Relaxed structures from a DFT study of an adlayer of atomic H on Sc/Si-terminated ScSi(010) (axes c < a < b)

They can include metastable forms and reference structures, such as a clean host or a free molecule. Learned potentials proposed many of the starting structures, and made any amorphous part.

A slab (H8Sc32Si32), relaxed in rev-vdW-DF2 with the first 32 atoms held:
72
Lattice="10.8048 0 0 -0.896 10.7675 0 0 0 22.5" pbc="T T F"
Sc 0.619 0.673 6
Sc 6.022 0.673 6
Sc 3.096 3.365 6
Sc 8.499 3.365 6
Sc 0.171 6.057 6
Sc 5.574 6.057 6
Sc 2.648 8.749 6
Sc 8.051 8.749 6
Si 3.321 0.673 6.562
Si 8.723 0.673 6.562
Si 0.395 3.365 6.562
Si 5.798 3.365 6.562
Si 2.873 6.057 6.562
Si 8.275 6.057 6.562
Si -0.053 8.749 6.562
Si 5.35 8.749 6.562
Si 4.559 2.019 8.182
Si 9.961 2.019 8.182
Si 1.634 4.711 8.182
Si 7.036 4.711 8.182
Si 4.111 7.403 8.182
Si 9.514 7.403 8.182
Si 1.186 10.095 8.182
Si 6.588 10.095 8.182
Sc 1.858 2.019 8.744
Sc 7.26 2.019 8.744
Sc 4.335 4.711 8.744
Sc 9.738 4.711 8.744
Sc 1.41 7.403 8.744
Sc 6.812 7.403 8.744
Sc 3.887 10.095 8.744
Sc 9.289 10.095 8.744
Sc 1.635 4.713 10.946
Sc 7.038 4.712 10.946
Sc 1.188 10.096 10.946
Sc 6.59 10.096 10.946
Sc 4.561 2.021 10.954
Sc 9.963 2.02 10.954
Sc 4.113 7.404 10.954
Sc 9.515 7.404 10.954
Si 1.86 2.021 11.423
Si 7.262 2.021 11.423
Si 1.412 7.405 11.423
Si 6.814 7.405 11.423
Si 4.337 4.713 11.566
Si 9.739 4.712 11.566
Si 3.889 10.097 11.566
Si 9.291 10.096 11.566
Si 0.769 0.716 13.079
Si 6.172 0.716 13.079
Si 2.951 3.326 13.079
Si 8.353 3.325 13.08
Si 0.321 6.1 13.079
Si 5.723 6.1 13.079
Si 2.503 8.71 13.079
Si 7.905 8.709 13.079
Sc 3.559 0.703 13.846
Sc 8.962 0.702 13.847
Sc 0.161 3.339 13.845
Sc 5.563 3.34 13.846
Sc 3.111 6.086 13.846
Sc 8.513 6.086 13.846
Sc -0.287 8.724 13.846
Sc 5.116 8.723 13.846
H 4.334 4.711 14.759
H 9.736 4.709 14.757
H 3.888 10.096 14.757
H 9.29 10.095 14.76
H 4.563 2.02 15.005
H 9.967 2.02 15.006
H 4.115 7.404 15.005
H 9.518 7.403 15.005

A slab (H11Sc32Si32), relaxed in rev-vdW-DF2 with the first 32 atoms held:
75
Lattice="10.8048 0 0 -0.896 10.7675 0 0 0 22.5" pbc="T T F"
Sc 0.619 0.673 6
Sc 6.022 0.673 6
Sc 3.096 3.365 6
Sc 8.499 3.365 6
Sc 0.171 6.057 6
Sc 5.574 6.057 6
Sc 2.648 8.749 6
Sc 8.051 8.749 6
Si 3.321 0.673 6.562
Si 8.723 0.673 6.562
Si 0.395 3.365 6.562
Si 5.798 3.365 6.562
Si 2.873 6.057 6.562
Si 8.275 6.057 6.562
Si -0.053 8.749 6.562
Si 5.35 8.749 6.562
Si 4.559 2.019 8.182
Si 9.961 2.019 8.182
Si 1.634 4.711 8.182
Si 7.036 4.711 8.182
Si 4.111 7.403 8.182
Si 9.514 7.403 8.182
Si 1.186 10.095 8.182
Si 6.588 10.095 8.182
Sc 1.858 2.019 8.744
Sc 7.26 2.019 8.744
Sc 4.335 4.711 8.744
Sc 9.738 4.711 8.744
Sc 1.41 7.403 8.744
Sc 6.812 7.403 8.744
Sc 3.887 10.095 8.744
Sc 9.289 10.095 8.744
Sc 9.534 7.412 10.919
Sc 6.623 10.108 10.936
Sc 4.5 2.036 10.961
Sc 9.909 2.026 11.022
Sc 1.626 4.669 10.964
Sc 7.028 4.719 10.995
Sc 4.136 7.418 10.975
Sc 1.217 10.065 10.951
Si 9.713 4.721 11.412
Si 9.342 10.104 11.422
Si 1.799 1.958 11.452
Si 7.208 2.029 11.456
Si 4.338 4.749 11.47
Si 1.457 7.399 11.532
Si 6.824 7.406 11.543
Si 3.897 10.081 11.464
Si 0.134 6.001 12.948
Si 6.023 0.642 13.002
Si 3.019 3.367 13
Si 8.152 8.846 13
Si 0.617 0.557 13.117
Si 8.427 3.436 13.09
Si 5.52 6.049 13.162
Si 2.769 8.796 13.187
Sc 3.401 0.772 13.718
Sc 5.655 3.273 13.73
Sc 8.71 0.731 13.846
Sc 0.338 3.332 13.845
Sc 2.682 5.956 13.837
Sc 8.33 6.254 13.812
Sc -0.041 8.53 13.81
Sc 5.577 8.848 13.818
H 2.233 2.432 14.214
H 3.835 4.228 14.231
H 7.58 2.58 14.305
H 9.225 4.353 14.287
H 1.465 7.392 14.635
H 6.93 7.519 14.578
H 4.532 2.009 14.874
H 9.916 2.044 14.946
H 1.512 4.654 14.911
H 6.679 10.166 14.934
H 9.556 7.381 14.95

A slab (H11Sc32Si32), relaxed in rev-vdW-DF2 with the first 32 atoms held:
75
Lattice="10.8048 0 0 -0.896 10.7675 0 0 0 22.5" pbc="T T F"
Sc 0.619 0.673 6
Sc 6.022 0.673 6
Sc 3.096 3.365 6
Sc 8.499 3.365 6
Sc 0.171 6.057 6
Sc 5.574 6.057 6
Sc 2.648 8.749 6
Sc 8.051 8.749 6
Si 3.321 0.673 6.562
Si 8.723 0.673 6.562
Si 0.395 3.365 6.562
Si 5.798 3.365 6.562
Si 2.873 6.057 6.562
Si 8.275 6.057 6.562
Si -0.053 8.749 6.562
Si 5.35 8.749 6.562
Si 4.559 2.019 8.182
Si 9.961 2.019 8.182
Si 1.634 4.711 8.182
Si 7.036 4.711 8.182
Si 4.111 7.403 8.182
Si 9.514 7.403 8.182
Si 1.186 10.095 8.182
Si 6.588 10.095 8.182
Sc 1.858 2.019 8.744
Sc 7.26 2.019 8.744
Sc 4.335 4.711 8.744
Sc 9.738 4.711 8.744
Sc 1.41 7.403 8.744
Sc 6.812 7.403 8.744
Sc 3.887 10.095 8.744
Sc 9.289 10.095 8.744
Sc 4.53 2 10.934
Sc 1.642 4.742 10.934
Sc 9.947 2.051 10.951
Sc 7.035 4.666 10.955
Sc 4.109 7.391 11.009
Sc 9.5 7.447 10.974
Sc 6.624 10.033 10.981
Sc 1.215 10.131 11.012
Si 1.408 7.43 11.386
Si 3.916 10.089 11.413
Si 7.266 1.998 11.475
Si 1.822 2.053 11.489
Si 4.351 4.699 11.502
Si 9.712 4.715 11.542
Si 6.802 7.327 11.478
Si 9.324 10.152 11.485
Si 0.23 6.14 12.946
Si 6.015 0.646 12.988
Si 3.067 3.378 13.041
Si 8.066 8.719 13.042
Si 2.66 8.756 13.032
Si 0.586 0.816 13.135
Si 5.628 5.938 13.132
Si 8.42 3.293 13.172
Sc 8.607 0.546 13.741
Sc 5.672 3.185 13.748
Sc 3.314 0.66 13.832
Sc 0.43 3.642 13.845
Sc 2.901 6.087 13.834
Sc 5.352 8.699 13.838
Sc -0.03 8.816 13.839
Sc 8.507 6.132 13.864
H 1.832 7.866 14.218
H 3.487 9.646 14.225
H 7.284 7.8 14.272
H 8.845 9.655 14.256
H 9.755 4.762 14.712
H 4.535 1.946 14.909
H 1.656 4.864 14.927
H 4.11 7.411 14.91
H 9.653 7.463 14.912
H 1.218 10.11 14.909
H 6.544 10.064 14.87

A slab (H11Sc32Si32), relaxed in rev-vdW-DF2 with the first 32 atoms held:
75
Lattice="10.8048 0 0 -0.896 10.7675 0 0 0 22.5" pbc="T T F"
Sc 0.619 0.673 6
Sc 6.022 0.673 6
Sc 3.096 3.365 6
Sc 8.499 3.365 6
Sc 0.171 6.057 6
Sc 5.574 6.057 6
Sc 2.648 8.749 6
Sc 8.051 8.749 6
Si 3.321 0.673 6.562
Si 8.723 0.673 6.562
Si 0.395 3.365 6.562
Si 5.798 3.365 6.562
Si 2.873 6.057 6.562
Si 8.275 6.057 6.562
Si -0.053 8.749 6.562
Si 5.35 8.749 6.562
Si 4.559 2.019 8.182
Si 9.961 2.019 8.182
Si 1.634 4.711 8.182
Si 7.036 4.711 8.182
Si 4.111 7.403 8.182
Si 9.514 7.403 8.182
Si 1.186 10.095 8.182
Si 6.588 10.095 8.182
Sc 1.858 2.019 8.744
Sc 7.26 2.019 8.744
Sc 4.335 4.711 8.744
Sc 9.738 4.711 8.744
Sc 1.41 7.403 8.744
Sc 6.812 7.403 8.744
Sc 3.887 10.095 8.744
Sc 9.289 10.095 8.744
Sc 9.515 7.388 10.932
Sc 6.6 10.083 10.919
Sc 9.928 2.001 10.998
Sc 4.521 2.06 10.972
Sc 1.654 4.691 10.952
Sc 7.047 4.701 11.029
Sc 4.12 7.436 10.96
Sc 1.191 10.083 10.973
Si 9.75 4.689 11.413
Si 4.349 4.767 11.418
Si 1.81 1.982 11.488
Si 7.238 2.003 11.455
Si 1.439 7.417 11.533
Si 6.804 7.393 11.496
Si 3.872 10.097 11.461
Si 9.318 10.092 11.485
Si 5.989 0.673 12.992
Si 3.129 3.408 13
Si 0.112 6.02 12.95
Si 8.117 8.734 13.001
Si 8.536 3.334 13.097
Si 5.495 6.09 13.075
Si 0.586 0.593 13.22
Si 2.721 8.832 13.184
Sc 8.592 0.552 13.709
Sc 3.403 0.822 13.742
Sc 0.503 3.44 13.732
Sc 2.684 6.01 13.824
Sc -0.105 8.526 13.825
Sc 5.509 8.845 13.772
Sc 5.824 3.393 13.853
Sc 8.215 6.054 13.915
H 2.314 2.525 14.232
H 3.911 4.325 14.22
H 7.748 2.426 14.306
H 9.393 4.197 14.296
H 6.748 7.379 14.465
H 1.429 7.41 14.631
H 4.585 2.058 14.88
H 1.557 4.701 14.909
H 9.491 7.312 14.94
H 6.62 10.104 14.918
H 7.012 4.694 14.969

A slab (H11Sc32Si32), relaxed in rev-vdW-DF2 with the first 32 atoms held:
75
Lattice="10.8048 0 0 -0.896 10.7675 0 0 0 22.5" pbc="T T F"
Sc 0.619 0.673 6
Sc 6.022 0.673 6
Sc 3.096 3.365 6
Sc 8.499 3.365 6
Sc 0.171 6.057 6
Sc 5.574 6.057 6
Sc 2.648 8.749 6
Sc 8.051 8.749 6
Si 3.321 0.673 6.562
Si 8.723 0.673 6.562
Si 0.395 3.365 6.562
Si 5.798 3.365 6.562
Si 2.873 6.057 6.562
Si 8.275 6.057 6.562
Si -0.053 8.749 6.562
Si 5.35 8.749 6.562
Si 4.559 2.019 8.182
Si 9.961 2.019 8.182
Si 1.634 4.711 8.182
Si 7.036 4.711 8.182
Si 4.111 7.403 8.182
Si 9.514 7.403 8.182
Si 1.186 10.095 8.182
Si 6.588 10.095 8.182
Sc 1.858 2.019 8.744
Sc 7.26 2.019 8.744
Sc 4.335 4.711 8.744
Sc 9.738 4.711 8.744
Sc 1.41 7.403 8.744
Sc 6.812 7.403 8.744
Sc 3.887 10.095 8.744
Sc 9.289 10.095 8.744
Sc 4.547 2.003 10.934
Sc 1.583 4.659 10.938
Sc 9.942 2.041 10.962
Sc 6.988 4.729 10.951
Sc 4.096 7.39 10.997
Sc 9.51 7.431 10.974
Sc 1.259 10.043 11.006
Sc 6.666 10.137 10.983
Si 1.843 1.972 11.374
Si 9.363 10.135 11.414
Si 7.253 2.075 11.488
Si 9.669 4.714 11.499
Si 1.411 7.341 11.469
Si 6.789 7.403 11.479
Si 3.958 10.087 11.487
Si 4.3 4.703 11.551
Si 0.685 0.71 13.011
Si 6.055 0.727 13.034
Si 2.969 3.231 12.986
Si 0.149 6.006 13.023
Si 8.128 8.823 13.007
Si 2.729 8.648 13.107
Si 8.388 3.441 13.155
Si 5.586 6.094 13.154
Sc 8.347 6.234 13.739
Sc 8.775 0.722 13.834
Sc 5.523 3.291 13.839
Sc 0.006 8.745 13.841
Sc 5.517 8.875 13.752
Sc 3.351 0.593 13.85
Sc 0.323 3.329 13.854
Sc 2.781 5.794 13.855
H 7.309 7.959 14.247
H 8.965 9.713 14.212
H 1.939 7.734 14.315
H 3.564 9.508 14.328
H 4.18 4.577 14.682
H 4.443 1.953 14.939
H 1.554 4.576 14.937
H 9.553 7.442 14.873
H 1.209 10.065 14.916
H 6.66 10.157 14.878
H 9.978 1.986 14.954

A slab (H14Sc32Si32), relaxed in rev-vdW-DF2 with the first 32 atoms held:
78
Lattice="10.8048 0 0 -0.896 10.7675 0 0 0 22.5" pbc="T T F"
Sc 0.619 0.673 6
Sc 6.022 0.673 6
Sc 3.096 3.365 6
Sc 8.499 3.365 6
Sc 0.171 6.057 6
Sc 5.574 6.057 6
Sc 2.648 8.749 6
Sc 8.051 8.749 6
Si 3.321 0.673 6.562
Si 8.723 0.673 6.562
Si 0.395 3.365 6.562
Si 5.798 3.365 6.562
Si 2.873 6.057 6.562
Si 8.275 6.057 6.562
Si -0.053 8.749 6.562
Si 5.35 8.749 6.562
Si 4.559 2.019 8.182
Si 9.961 2.019 8.182
Si 1.634 4.711 8.182
Si 7.036 4.711 8.182
Si 4.111 7.403 8.182
Si 9.514 7.403 8.182
Si 1.186 10.095 8.182
Si 6.588 10.095 8.182
Sc 1.858 2.019 8.744
Sc 7.26 2.019 8.744
Sc 4.335 4.711 8.744
Sc 9.738 4.711 8.744
Sc 1.41 7.403 8.744
Sc 6.812 7.403 8.744
Sc 3.887 10.095 8.744
Sc 9.289 10.095 8.744
Sc 4.53 1.996 10.987
Sc 9.944 2.091 10.978
Sc 1.661 4.695 10.984
Sc 7.057 4.686 10.958
Sc 4.082 7.38 10.987
Sc 9.496 7.475 10.978
Sc 1.213 10.079 10.984
Sc 6.609 10.069 10.958
Si 1.842 2.005 11.403
Si 9.743 4.776 11.444
Si 1.394 7.389 11.403
Si 9.295 10.159 11.444
Si 7.239 1.99 11.49
Si 4.37 4.693 11.456
Si 6.791 7.374 11.49
Si 3.922 10.076 11.456
Si 0.631 0.714 12.984
Si 3.059 3.333 13.035
Si 0.183 6.097 12.984
Si 2.612 8.717 13.035
Si 6.075 0.582 13.078
Si 8.46 3.466 13.076
Si 5.627 5.966 13.078
Si 8.012 8.85 13.076
Sc 3.314 0.631 13.85
Sc 8.833 0.849 13.773
Sc 5.685 3.196 13.766
Sc 8.384 6.232 13.774
Sc 5.237 8.58 13.767
Sc 0.386 3.43 13.856
Sc 2.866 6.015 13.85
Sc -0.062 8.814 13.856
H 2.218 2.436 14.228
H 1.77 7.82 14.228
H 7.664 2.568 14.318
H 3.913 4.185 14.254
H 9.254 4.384 14.3
H 7.216 7.951 14.318
H 3.465 9.569 14.254
H 8.806 9.768 14.3
H 4.534 1.956 14.926
H 9.999 2.078 14.927
H 1.615 4.733 14.925
H 4.086 7.34 14.926
H 9.55 7.462 14.927
H 1.167 10.117 14.925

A slab (H14Sc32Si32), relaxed in rev-vdW-DF2 with the first 32 atoms held:
78
Lattice="10.8048 0 0 -0.896 10.7675 0 0 0 22.5" pbc="T T F"
Sc 0.619 0.673 6
Sc 6.022 0.673 6
Sc 3.096 3.365 6
Sc 8.499 3.365 6
Sc 0.171 6.057 6
Sc 5.574 6.057 6
Sc 2.648 8.749 6
Sc 8.051 8.749 6
Si 3.321 0.673 6.562
Si 8.723 0.673 6.562
Si 0.395 3.365 6.562
Si 5.798 3.365 6.562
Si 2.873 6.057 6.562
Si 8.275 6.057 6.562
Si -0.053 8.749 6.562
Si 5.35 8.749 6.562
Si 4.559 2.019 8.182
Si 9.961 2.019 8.182
Si 1.634 4.711 8.182
Si 7.036 4.711 8.182
Si 4.111 7.403 8.182
Si 9.514 7.403 8.182
Si 1.186 10.095 8.182
Si 6.588 10.095 8.182
Sc 1.858 2.019 8.744
Sc 7.26 2.019 8.744
Sc 4.335 4.711 8.744
Sc 9.738 4.711 8.744
Sc 1.41 7.403 8.744
Sc 6.812 7.403 8.744
Sc 3.887 10.095 8.744
Sc 9.289 10.095 8.744
Sc 9.961 2.019 10.914
Sc 7.036 4.71 10.894
Sc 4.111 7.402 10.914
Sc 1.186 10.094 10.894
Sc 4.559 2.019 11.059
Sc 1.634 4.711 11.094
Sc 9.514 7.402 11.059
Sc 6.588 10.094 11.094
Si 1.858 2.009 11.446
Si 7.26 2.028 11.446
Si 4.345 4.711 11.446
Si 9.728 4.71 11.446
Si 1.409 7.412 11.446
Si 6.812 7.393 11.446
Si 3.877 10.094 11.446
Si 9.299 10.095 11.446
Si 0.577 0.711 12.964
Si 8.54 3.326 12.963
Si 5.532 6.095 12.964
Si 2.69 8.71 12.963
Si 5.99 0.702 13.115
Si 3.127 3.336 13.115
Si 0.14 6.085 13.115
Si 8.082 8.72 13.115
Sc 3.191 0.533 13.737
Sc 5.926 3.505 13.737
Sc 8.146 5.917 13.737
Sc 0.076 8.889 13.737
Sc 8.723 0.673 13.901
Sc 0.394 3.365 13.901
Sc 2.872 6.057 13.901
Sc 5.349 8.748 13.901
H 6.776 1.617 14.316
H 2.341 2.421 14.315
H 3.974 4.196 14.315
H 10.097 5.226 14.315
H 0.926 7.001 14.315
H 7.295 7.805 14.315
H 8.928 9.58 14.315
H 4.247 10.609 14.315
H 1.633 4.711 14.949
H 7.035 4.712 14.945
H 1.185 10.095 14.945
H 6.588 10.095 14.949
H 9.96 2.019 14.966
H 4.11 7.403 14.966

A slab (H14Sc32Si32), relaxed in rev-vdW-DF2 with the first 32 atoms held:
78
Lattice="10.8048 0 0 -0.896 10.7675 0 0 0 22.5" pbc="T T F"
Sc 0.619 0.673 6
Sc 6.022 0.673 6
Sc 3.096 3.365 6
Sc 8.499 3.365 6
Sc 0.171 6.057 6
Sc 5.574 6.057 6
Sc 2.648 8.749 6
Sc 8.051 8.749 6
Si 3.321 0.673 6.562
Si 8.723 0.673 6.562
Si 0.395 3.365 6.562
Si 5.798 3.365 6.562
Si 2.873 6.057 6.562
Si 8.275 6.057 6.562
Si -0.053 8.749 6.562
Si 5.35 8.749 6.562
Si 4.559 2.019 8.182
Si 9.961 2.019 8.182
Si 1.634 4.711 8.182
Si 7.036 4.711 8.182
Si 4.111 7.403 8.182
Si 9.514 7.403 8.182
Si 1.186 10.095 8.182
Si 6.588 10.095 8.182
Sc 1.858 2.019 8.744
Sc 7.26 2.019 8.744
Sc 4.335 4.711 8.744
Sc 9.738 4.711 8.744
Sc 1.41 7.403 8.744
Sc 6.812 7.403 8.744
Sc 3.887 10.095 8.744
Sc 9.289 10.095 8.744
Sc 4.529 2.046 10.951
Sc 9.939 2.039 11.013
Sc 1.658 4.689 10.979
Sc 7.058 4.691 10.958
Sc 4.09 7.423 11.014
Sc 9.484 7.43 10.951
Sc 1.207 10.075 10.958
Sc 6.612 10.073 10.978
Si 7.239 2.013 11.445
Si 9.742 4.732 11.445
Si 1.389 7.397 11.445
Si 3.892 10.116 11.445
Si 1.837 1.981 11.453
Si 4.371 4.734 11.453
Si 6.792 7.365 11.453
Si 9.325 10.118 11.453
Si 6.046 0.65 12.982
Si 3.052 3.406 13.022
Si 0.196 6.035 12.981
Si 8.006 8.79 13.021
Si 0.653 0.642 13.082
Si 8.461 3.399 13.089
Si 5.608 6.026 13.082
Si 2.612 8.782 13.088
Sc 3.421 0.788 13.738
Sc 5.691 3.255 13.737
Sc 8.376 6.172 13.737
Sc -0.159 8.639 13.737
Sc 8.715 0.69 13.875
Sc 0.377 3.37 13.875
Sc 2.865 6.077 13.875
Sc 5.33 8.755 13.875
H 2.277 2.476 14.242
H 3.914 4.254 14.242
H 7.233 7.859 14.241
H 8.869 9.638 14.242
H 7.608 2.541 14.306
H 9.246 4.319 14.306
H 1.761 7.922 14.306
H 3.399 9.702 14.306
H 4.579 2 14.893
H 1.606 4.737 14.908
H 9.533 7.385 14.892
H 6.562 10.119 14.909
H 9.945 2.032 14.956
H 4.096 7.418 14.955

A slab (H14Sc32Si32), relaxed in rev-vdW-DF2 with the first 32 atoms held:
78
Lattice="10.8048 0 0 -0.896 10.7675 0 0 0 22.5" pbc="T T F"
Sc 0.619 0.673 6
Sc 6.022 0.673 6
Sc 3.096 3.365 6
Sc 8.499 3.365 6
Sc 0.171 6.057 6
Sc 5.574 6.057 6
Sc 2.648 8.749 6
Sc 8.051 8.749 6
Si 3.321 0.673 6.562
Si 8.723 0.673 6.562
Si 0.395 3.365 6.562
Si 5.798 3.365 6.562
Si 2.873 6.057 6.562
Si 8.275 6.057 6.562
Si -0.053 8.749 6.562
Si 5.35 8.749 6.562
Si 4.559 2.019 8.182
Si 9.961 2.019 8.182
Si 1.634 4.711 8.182
Si 7.036 4.711 8.182
Si 4.111 7.403 8.182
Si 9.514 7.403 8.182
Si 1.186 10.095 8.182
Si 6.588 10.095 8.182
Sc 1.858 2.019 8.744
Sc 7.26 2.019 8.744
Sc 4.335 4.711 8.744
Sc 9.738 4.711 8.744
Sc 1.41 7.403 8.744
Sc 6.812 7.403 8.744
Sc 3.887 10.095 8.744
Sc 9.289 10.095 8.744
Sc 4.513 2.019 10.968
Sc 9.921 2.056 10.995
Sc 1.639 4.664 10.968
Sc 7.036 4.71 10.984
Sc 4.111 7.402 10.985
Sc 9.51 7.449 10.968
Sc 1.227 10.057 10.995
Sc 6.635 10.094 10.968
Si 1.819 1.976 11.397
Si 7.223 2.029 11.447
Si 9.724 4.748 11.448
Si 1.424 7.366 11.447
Si 3.926 10.083 11.448
Si 9.328 10.136 11.398
Si 4.35 4.726 11.495
Si 6.798 7.387 11.496
Si 0.62 0.673 12.984
Si 6.021 0.673 12.984
Si 3.028 3.29 13.013
Si 0.172 6.056 12.984
Si 8.12 8.823 13.016
Si 8.428 3.43 13.096
Si 2.72 8.682 13.096
Si 5.574 6.056 13.188
Sc 5.642 3.244 13.761
Sc 2.765 5.891 13.761
Sc 8.383 6.222 13.761
Sc 5.506 8.869 13.761
Sc 3.317 0.613 13.858
Sc 8.727 0.732 13.858
Sc 0.337 3.356 13.858
Sc 0.006 8.756 13.858
H 2.195 2.385 14.214
H 8.954 9.729 14.218
H 7.587 2.562 14.314
H 3.833 4.165 14.256
H 9.224 4.341 14.313
H 1.925 7.773 14.314
H 7.314 7.947 14.257
H 3.561 9.551 14.313
H 4.526 1.952 14.9
H 9.95 2.029 14.947
H 1.57 4.672 14.9
H 9.577 7.437 14.899
H 1.196 10.085 14.946
H 6.618 10.161 14.898

A slab (H16Sc32Si32), relaxed in rev-vdW-DF2 with the first 32 atoms held:
80
Lattice="10.8048 0 0 -0.896 10.7675 0 0 0 22.5" pbc="T T F"
Sc 0.619 0.673 6
Sc 6.022 0.673 6
Sc 3.096 3.365 6
Sc 8.499 3.365 6
Sc 0.171 6.057 6
Sc 5.574 6.057 6
Sc 2.648 8.749 6
Sc 8.051 8.749 6
Si 3.321 0.673 6.562
Si 8.723 0.673 6.562
Si 0.395 3.365 6.562
Si 5.798 3.365 6.562
Si 2.873 6.057 6.562
Si 8.275 6.057 6.562
Si -0.053 8.749 6.562
Si 5.35 8.749 6.562
Si 4.559 2.019 8.182
Si 9.961 2.019 8.182
Si 1.634 4.711 8.182
Si 7.036 4.711 8.182
Si 4.111 7.403 8.182
Si 9.514 7.403 8.182
Si 1.186 10.095 8.182
Si 6.588 10.095 8.182
Sc 1.858 2.019 8.744
Sc 7.26 2.019 8.744
Sc 4.335 4.711 8.744
Sc 9.738 4.711 8.744
Sc 1.41 7.403 8.744
Sc 6.812 7.403 8.744
Sc 3.887 10.095 8.744
Sc 9.289 10.095 8.744
Sc 4.538 2.039 10.984
Sc 9.94 2.039 10.984
Sc 1.656 4.692 10.984
Sc 7.058 4.692 10.983
Sc 4.09 7.423 10.984
Sc 9.492 7.423 10.983
Sc 1.208 10.076 10.984
Sc 6.611 10.075 10.984
Si 1.841 2.001 11.442
Si 7.243 2.001 11.442
Si 4.354 4.731 11.442
Si 9.755 4.731 11.442
Si 1.393 7.385 11.442
Si 6.796 7.385 11.442
Si 3.906 10.114 11.442
Si 9.308 10.114 11.442
Si 0.62 0.674 13.007
Si 6.023 0.674 13.007
Si 0.171 6.058 13.007
Si 5.576 6.058 13.007
Si 3.096 3.366 13.058
Si 8.499 3.366 13.059
Si 2.649 8.749 13.058
Si 8.052 8.749 13.059
Sc 3.321 0.674 13.86
Sc 8.723 0.674 13.86
Sc 0.396 3.366 13.86
Sc 5.798 3.366 13.859
Sc 2.873 6.058 13.86
Sc 8.276 6.058 13.859
Sc -0.052 8.749 13.859
Sc 5.35 8.749 13.86
H 2.279 2.478 14.257
H 7.683 2.478 14.258
H 3.914 4.254 14.257
H 9.317 4.255 14.257
H 1.832 7.861 14.258
H 7.235 7.86 14.258
H 3.467 9.637 14.257
H 8.87 9.639 14.256
H 4.579 2.002 14.879
H 9.982 2.003 14.88
H 1.615 4.731 14.88
H 7.017 4.728 14.878
H 4.132 7.386 14.879
H 9.533 7.386 14.878
H 1.168 10.113 14.879
H 6.571 10.113 14.88

A slab (H16Sc32Si32), relaxed in rev-vdW-DF2 with the first 32 atoms held:
80
Lattice="10.8048 0 0 -0.896 10.7675 0 0 0 22.5" pbc="T T F"
Sc 0.619 0.673 6
Sc 6.022 0.673 6
Sc 3.096 3.365 6
Sc 8.499 3.365 6
Sc 0.171 6.057 6
Sc 5.574 6.057 6
Sc 2.648 8.749 6
Sc 8.051 8.749 6
Si 3.321 0.673 6.562
Si 8.723 0.673 6.562
Si 0.395 3.365 6.562
Si 5.798 3.365 6.562
Si 2.873 6.057 6.562
Si 8.275 6.057 6.562
Si -0.053 8.749 6.562
Si 5.35 8.749 6.562
Si 4.559 2.019 8.182
Si 9.961 2.019 8.182
Si 1.634 4.711 8.182
Si 7.036 4.711 8.182
Si 4.111 7.403 8.182
Si 9.514 7.403 8.182
Si 1.186 10.095 8.182
Si 6.588 10.095 8.182
Sc 1.858 2.019 8.744
Sc 7.26 2.019 8.744
Sc 4.335 4.711 8.744
Sc 9.738 4.711 8.744
Sc 1.41 7.403 8.744
Sc 6.812 7.403 8.744
Sc 3.887 10.095 8.744
Sc 9.289 10.095 8.744
Sc 9.962 2.018 10.935
Sc 7.037 4.711 10.935
Sc 4.112 7.402 10.935
Sc 1.187 10.094 10.935
Sc 4.56 2.018 11.062
Sc 1.635 4.71 11.062
Sc 9.514 7.402 11.062
Sc 6.589 10.094 11.062
Si 1.847 2.006 11.44
Si 7.272 2.031 11.44
Si 4.347 4.723 11.439
Si 9.727 4.698 11.439
Si 1.422 7.414 11.44
Si 6.802 7.39 11.439
Si 3.877 10.081 11.439
Si 9.302 10.107 11.439
Si 0.62 0.672 12.992
Si 8.5 3.364 12.992
Si 5.574 6.056 12.992
Si 2.649 8.748 12.992
Si 6.022 0.672 13.057
Si 3.098 3.365 13.057
Si 0.172 6.056 13.057
Si 8.052 8.748 13.056
Sc 3.311 0.661 13.886
Sc 8.734 0.683 13.886
Sc 0.387 3.353 13.887
Sc 5.808 3.374 13.886
Sc 8.264 6.045 13.887
Sc 2.883 6.067 13.887
Sc 5.341 8.736 13.887
Sc -0.042 8.759 13.887
H 6.84 1.561 14.254
H 2.279 2.475 14.254
H 3.917 4.253 14.255
H 10.16 5.167 14.254
H 0.99 6.945 14.255
H 7.233 7.859 14.254
H 8.869 9.637 14.254
H 4.308 10.551 14.254
H 4.559 2.021 14.89
H 9.964 2.017 14.942
H 1.634 4.711 14.891
H 7.038 4.713 14.942
H 4.112 7.403 14.943
H 9.514 7.405 14.891
H 1.188 10.094 14.942
H 6.588 10.096 14.891
